Relaxed surfaces of Co5Al6 (P-3m1)

Miller indices refer to the conventional cell with roughly a = 4.0 Å, c = 9.8 Å. A slab's termination, or an adsorbate's site, needn't be the most stable one. Unless it was free, the lattice is the bulk crystal's, which may come from another functional.

A (0001) slab (12 Al and 10 Co atoms), relaxed in RPBE:
22
Lattice="4.0586 0 0 0 7.0309 0 0 0 22.4226" pbc="T T F"
Al 0 2.342 7.081
Al 2.029 5.857 7.081
Co 2.029 1.17 7.958
Co 0 4.685 7.958
Al 2.029 3.514 8.646
Al 0 7.029 8.646
Co 0 2.342 9.58
Co 2.029 5.857 9.58
Al 2.029 1.17 10.378
Al 0 4.685 10.378
Co 2.029 3.513 11.211
Co 0 7.028 11.211
Al 0 2.34 12.045
Al 2.029 5.856 12.045
Co 2.029 1.168 12.843
Co 0 4.684 12.843
Al 2.029 3.512 13.777
Al 0 7.027 13.777
Co 0 2.34 14.465
Co 2.029 5.856 14.465
Al 2.029 1.168 15.342
Al 0 4.684 15.342

A (0001) slab with N added as an adsorbate (24 Al, 20 Co and 1 N atoms), relaxed in RPBE with the first 28 atoms held:
45
Lattice="-8.1171 0 0 -4.0586 -7.0309 0 0 0 22.4226" pbc="T T F"
Al -8.117 -4.689 5.831
Al -4.059 -4.689 5.831
Al -6.088 -1.174 5.831
Al -2.029 -1.174 5.831
Co -10.146 -5.861 6.708
Co -6.088 -5.861 6.708
Co -8.117 -2.345 6.708
Co -4.059 -2.345 6.708
Al -10.146 -3.517 7.396
Al -6.088 -3.517 7.396
Al -8.117 -0.002 7.396
Al -4.059 -0.002 7.396
Co -8.117 -4.689 8.33
Co -4.059 -4.689 8.33
Co -6.088 -1.174 8.33
Co -2.029 -1.174 8.33
Al -10.146 -5.861 9.128
Al -6.088 -5.861 9.128
Al -8.117 -2.346 9.128
Al -4.059 -2.346 9.128
Co -10.146 -3.518 9.961
Co -6.088 -3.518 9.961
Co -8.117 -0.003 9.961
Co -4.059 -0.003 9.961
Al -8.117 -4.69 10.795
Al -4.059 -4.69 10.795
Al -6.088 -1.175 10.795
Al -2.029 -1.175 10.795
Co -10.146 -5.862 11.595
Co -6.088 -5.87 11.58
Co -8.124 -2.341 11.632
Co -4.052 -2.341 11.632
Al -10.146 -3.531 12.549
Al -6.088 -3.536 12.495
Al -8.081 -0.01 12.51
Al -4.094 -0.01 12.51
Co -8.122 -4.728 13.201
Co -4.054 -4.728 13.201
Co -2.029 -1.034 13.188
Co -6.088 -1.252 13.264
Al -10.146 -5.969 14.08
Al -6.088 -5.753 14.056
Al -8.188 -2.437 14.168
Al -3.988 -2.436 14.168
N -2.029 -2.382 14.392

A (0001) slab with N added as an adsorbate (24 Al, 20 Co and 1 N atoms), relaxed in RPBE with the first 28 atoms held:
45
Lattice="-8.1171 0 0 -4.0586 -7.0309 0 0 0 22.4226" pbc="T T F"
Al -8.117 -4.689 5.831
Al -4.059 -4.689 5.831
Al -6.088 -1.174 5.831
Al -2.029 -1.174 5.831
Co -10.146 -5.861 6.708
Co -6.088 -5.861 6.708
Co -8.117 -2.345 6.708
Co -4.059 -2.345 6.708
Al -10.146 -3.517 7.396
Al -6.088 -3.517 7.396
Al -8.117 -0.002 7.396
Al -4.059 -0.002 7.396
Co -8.117 -4.689 8.33
Co -4.059 -4.689 8.33
Co -6.088 -1.174 8.33
Co -2.029 -1.174 8.33
Al -10.146 -5.861 9.128
Al -6.088 -5.861 9.128
Al -8.117 -2.346 9.128
Al -4.059 -2.346 9.128
Co -10.146 -3.518 9.961
Co -6.088 -3.518 9.961
Co -8.117 -0.003 9.961
Co -4.059 -0.003 9.961
Al -8.117 -4.69 10.795
Al -4.059 -4.69 10.795
Al -6.088 -1.175 10.795
Al -2.029 -1.175 10.795
Co -10.162 -5.883 11.587
Co -6.074 -5.88 11.59
Co -8.113 -2.343 11.633
Co -4.061 -2.363 11.724
Al -8.119 -6.898 12.444
Al -10.117 -3.582 12.437
Al -6.077 -3.573 12.516
Al -8.132 -0.084 12.576
Co -4.06 -4.831 13.183
Co -8.102 -4.667 13.231
Co -2.161 -1.263 13.247
Co -6.014 -1.237 13.22
N -4.13 -1.362 13.607
Al -6.096 -5.856 14.066
Al -10.131 -5.813 14.063
Al -8.173 -2.386 14.09
Al -3.723 -2.963 14.422
